Relaxed crystal structures

ZnTi4N3 (P63/mcm), relaxed in r2SCAN:
{"group": "P6_3/mcm", "cell": {"a": 5.185, "c": 23.126}, "sites": [["Zn", "6g", 0.3207, 0, 0.25], ["Ti", "4e", 0, 0, 0.1539], ["Ti", "8h", "1/3", "2/3", 0.1549], ["Ti", "12k", 0.3337, 0, 0.0539], ["N", "2b", 0, 0, 0], ["N", "4d", "1/3", "2/3", 0], ["N", "12k", 0.334, 0, 0.6065]]}
